Relaxed structures: Pm-3m BaZrO3(100) on F-43m TiCoSb(100)

2 cells of BaZrO3(100) on 2 of TiCoSb(100), with [01-1] along [001]; the film is strained by −1.6% and −1.6% in the plane and +1.0% along its normal. The learned potential PET-MAD placed the film on the substrate, for up to three pairs of terminations. DFT then relaxed up to 6 Å on each side of the interface, with the rest of the substrate held and the rest of the film rigid, and the same atoms of each slab alone.

The interface (10 Ba, 16 Co, 30 O, 16 Sb, 16 Ti and 10 Zr atoms), relaxed in r2SCAN+rVV10:
98
Lattice="4.1292 4.1292 0 -4.1292 4.1292 0 0 0 57.6" pbc="T T F"
Co 0.001 6.198 7.072
Sb -0.003 0.21 8.104
Sb -0.001 3.927 8.11
Ti -1.872 6.199 8.359
Ti 1.872 6.199 8.357
Co -2.065 4.131 9.699
Co 2.064 4.13 9.699
Ti 0.001 0 11.107
Ti 0.001 4.132 11.108
Sb 2.065 2.064 11.179
Sb 2.061 6.194 11.178
Co 0 2.065 12.601
Co 0 6.194 12.601
Sb 0 0 14.061
Ti -2.065 2.065 14.061
Ti 2.065 2.065 14.061
Sb 0 4.129 14.061
Co -2.065 4.129 15.521
Co 2.065 4.129 15.521
Ti 0 0 16.981
Sb -2.065 2.065 16.981
Sb 2.065 2.065 16.981
Ti 0 4.129 16.981
Co 0 2.065 18.441
Co 0 6.194 18.441
Sb 0 0 19.9
Ti -2.065 2.065 19.9
Ti 2.065 2.065 19.9
Sb 0 4.129 19.9
Co -2.065 4.129 21.36
Co 2.065 4.129 21.36
Ti 0 0 22.82
Sb -2.065 2.065 22.82
Sb 2.065 2.065 22.82
Ti 0 4.129 22.82
Co 0 2.065 24.28
Co 0 6.194 24.28
Ti -2.06 2.062 25.725
Ti 2.059 2.061 25.726
Sb 0 4.131 25.723
Sb 0 8.253 25.777
Co -2.062 4.089 27.187
Co 2.062 4.089 27.188
Ti -0.001 4.069 28.614
Sb -2.034 6.147 28.622
Sb 2.032 6.147 28.622
Ti -0.002 8.157 28.9
Co -0.001 2.391 29.957
O -0.002 7.799 30.921
Zr -2.119 3.107 31.538
Zr 2.115 3.107 31.539
O -0.002 2.959 31.74
O -1.832 5.183 31.77
O 1.829 5.183 31.77
Ba -0.002 1.045 33.625
O -2.263 3.09 33.619
O 2.259 3.09 33.62
Ba -0.002 5.074 33.682
O -0.002 3.103 35.646
Zr -2.088 3.06 35.748
Zr 2.084 3.06 35.748
O -2.141 5.123 35.77
O 2.136 5.123 35.77
O -0.002 7.1 35.846
Ba -0.002 0.994 37.858
O -2.067 3.058 37.858
O 2.062 3.058 37.858
Ba -0.002 5.123 37.858
Zr -2.067 3.058 39.976
O -0.002 3.058 39.976
Zr 2.062 3.058 39.976
O -2.067 5.123 39.976
O 2.062 5.123 39.976
O -0.002 7.188 39.976
Ba -0.002 0.994 42.094
O -2.067 3.058 42.094
O 2.062 3.058 42.094
Ba -0.002 5.123 42.094
Zr -2.067 3.058 44.212
O -0.002 3.058 44.212
Zr 2.062 3.058 44.212
O -2.067 5.123 44.212
O 2.062 5.123 44.212
O -0.002 7.188 44.212
Ba -0.002 0.993 46.299
O -2.066 3.058 46.318
O 2.063 3.058 46.318
Ba -0.003 5.122 46.299
Zr -2.068 3.057 48.48
O -0.005 3.05 48.458
Zr 2.061 3.057 48.48
O -2.072 5.12 48.458
O 2.057 5.12 48.458
O -0.005 7.179 48.458
Ba 0.003 0.995 50.417
Ba 0.003 5.124 50.417
O -2.074 3.054 50.54
O 2.055 3.054 50.54

The strained slab of Pm-3m BaZrO3(100) alone (10 Ba, 30 O and 10 Zr atoms), relaxed in r2SCAN+rVV10:
50
Lattice="4.1292 4.1292 0 -4.1292 4.1292 0 0 0 32" pbc="T T F"
O -0.003 2.974 6.519
O -2.038 5.066 6.525
O 2.036 5.066 6.525
O -0.003 7.157 6.523
Zr -2.071 3.003 6.561
Zr 2.057 3.003 6.562
Ba -0.007 0.938 8.494
Ba -0.007 5.069 8.495
O -2.068 3.003 8.569
O 2.061 3.003 8.568
Zr -2.072 3.004 10.701
Zr 2.057 3.005 10.702
O -0.005 3.202 10.691
O -2.268 5.069 10.691
O 2.26 5.069 10.692
O -0.005 6.932 10.691
Ba -0.006 0.941 12.799
O -2.07 3.005 12.799
O 2.059 3.005 12.799
Ba -0.006 5.07 12.799
Zr -2.07 3.005 14.917
O -0.006 3.005 14.917
Zr 2.059 3.005 14.917
O -2.07 5.07 14.917
O 2.059 5.07 14.917
O -0.006 7.134 14.917
Ba -0.006 0.941 17.035
O -2.07 3.005 17.035
O 2.059 3.005 17.035
Ba -0.006 5.07 17.035
Zr -2.07 3.005 19.154
O -0.006 3.005 19.154
Zr 2.059 3.005 19.154
O -2.07 5.07 19.154
O 2.059 5.07 19.154
O -0.006 7.134 19.154
Ba -0.006 0.939 21.241
Ba -0.006 5.069 21.241
O -2.07 3.005 21.259
O 2.059 3.004 21.259
Zr -2.072 3.004 23.422
O -0.009 2.997 23.4
Zr 2.058 3.003 23.422
O -2.076 5.067 23.399
O 2.053 5.067 23.399
O -0.009 7.126 23.4
Ba -0.001 0.942 25.358
Ba -0.001 5.071 25.358
O -2.078 3 25.481
O 2.051 3 25.481

The interface (10 Ba, 16 Co, 30 O, 16 Sb, 16 Ti and 10 Zr atoms), relaxed in r2SCAN+rVV10:
98
Lattice="4.1292 4.1292 0 -4.1292 4.1292 0 0 0 57.6" pbc="T T F"
Co 0.001 6.198 6.906
Sb -0.003 0.21 7.938
Sb -0.001 3.927 7.944
Ti -1.872 6.199 8.193
Ti 1.872 6.199 8.191
Co -2.065 4.131 9.533
Co 2.064 4.13 9.533
Ti 0.001 0 10.941
Ti 0.001 4.132 10.942
Sb 2.065 2.064 11.013
Sb 2.061 6.194 11.012
Co 0 2.065 12.435
Co 0 6.194 12.435
Sb 0 0 13.895
Ti -2.065 2.065 13.895
Ti 2.065 2.065 13.895
Sb 0 4.129 13.895
Co -2.065 4.129 15.355
Co 2.065 4.129 15.355
Ti 0 0 16.814
Sb -2.065 2.065 16.814
Sb 2.065 2.065 16.814
Ti 0 4.129 16.814
Co 0 2.065 18.274
Co 0 6.194 18.274
Sb 0 0 19.734
Ti -2.065 2.065 19.734
Ti 2.065 2.065 19.734
Sb 0 4.129 19.734
Co -2.065 4.129 21.194
Co 2.065 4.129 21.194
Ti 0 0 22.654
Sb -2.065 2.065 22.654
Sb 2.065 2.065 22.654
Ti 0 4.129 22.654
Co 0 2.065 24.114
Co 0 6.194 24.114
Sb -0.002 4.138 25.543
Sb -0.002 8.25 25.543
Ti -2.054 2.065 25.604
Ti 2.051 2.065 25.605
Co -2.067 4.13 27.009
Co 2.062 4.13 27.009
Ti -0.005 0.172 28.395
Ti -0.006 3.959 28.395
Sb -1.915 6.194 28.59
Sb 1.903 6.195 28.588
Co -0.007 2.062 29.839
O -0.012 2.06 31.695
Ba -2.078 4.124 31.821
Ba 2.05 4.129 31.811
O -0.006 6.181 31.828
O 3.851 4.139 33.849
Zr -0.013 6.189 33.825
Zr -0.012 2.06 33.887
O -2.065 2.325 33.882
O 0.254 4.107 33.853
O -2.088 5.919 33.879
O -0.011 2.058 35.979
Ba -2.077 4.124 36.021
Ba 2.052 4.125 36.016
O -0.012 6.188 36.006
Zr -0.012 2.059 38.11
O 2.052 2.059 38.11
O -0.012 4.124 38.11
O 4.117 4.124 38.11
Zr -0.012 6.188 38.11
O 2.052 6.188 38.11
O -0.012 2.059 40.228
Ba -2.077 4.124 40.228
Ba 2.052 4.124 40.228
O -0.012 6.188 40.228
Zr -0.012 2.059 42.346
O 2.052 2.059 42.346
O -0.012 4.124 42.346
O 4.117 4.124 42.346
Zr -0.012 6.188 42.346
O 2.052 6.188 42.346
O -0.012 2.059 44.465
Ba -2.077 4.124 44.465
Ba 2.052 4.124 44.465
O -0.012 6.188 44.465
Zr -0.014 2.058 46.56
O 2.054 2.058 46.568
O -0.007 4.123 46.566
O 4.122 4.123 46.566
Zr -0.014 6.187 46.56
O 2.054 6.187 46.568
O -0.01 2.057 48.693
O -0.01 6.186 48.693
Ba -2.079 4.122 48.756
Ba 2.05 4.122 48.756
Zr -0.014 2.057 50.697
O -0.007 4.121 50.731
O -2.074 6.184 50.734
Zr -0.014 6.186 50.697
O 2.055 6.184 50.734
O -0.007 8.25 50.731

The strained slab of Pm-3m BaZrO3(100) alone (10 Ba, 30 O and 10 Zr atoms), relaxed in r2SCAN+rVV10:
50
Lattice="4.1292 4.1292 0 -4.1292 4.1292 0 0 0 32" pbc="T T F"
O -0.018 2.044 6.523
O -0.024 6.206 6.523
Ba -2.082 4.128 6.595
Ba 2.06 4.125 6.595
Zr -0.016 2.061 8.58
O -2.082 2.386 8.601
O 0.308 4.126 8.593
O 3.785 4.126 8.612
O -2.082 5.864 8.604
Zr -0.016 6.191 8.58
O -0.018 2.065 10.736
O -0.017 6.188 10.737
Ba -2.083 4.126 10.779
Ba 2.046 4.127 10.779
Zr -0.018 2.062 12.856
O 2.047 2.062 12.856
O -0.018 4.127 12.856
O 4.111 4.127 12.856
Zr -0.018 6.191 12.856
O 2.047 6.191 12.856
O -0.018 2.062 14.975
Ba -2.082 4.127 14.975
Ba 2.047 4.127 14.975
O -0.018 6.191 14.975
Zr -0.018 2.062 17.093
O 2.047 2.062 17.093
O -0.018 4.127 17.093
O 4.111 4.127 17.093
Zr -0.018 6.191 17.093
O 2.047 6.191 17.093
O -0.018 2.062 19.211
Ba -2.082 4.127 19.211
Ba 2.047 4.127 19.211
O -0.018 6.191 19.211
Zr -0.019 2.062 21.306
O 2.048 2.061 21.315
O -0.013 4.126 21.312
O 4.116 4.126 21.312
Zr -0.019 6.191 21.306
O 2.048 6.19 21.315
O -0.016 2.06 23.439
O -0.016 6.19 23.439
Ba -2.084 4.126 23.503
Ba 2.045 4.126 23.503
Zr -0.02 2.06 25.443
Zr -0.02 6.19 25.443
O 2.05 2.058 25.481
O -0.013 4.124 25.477
O 4.117 4.124 25.477
O 2.05 6.187 25.481
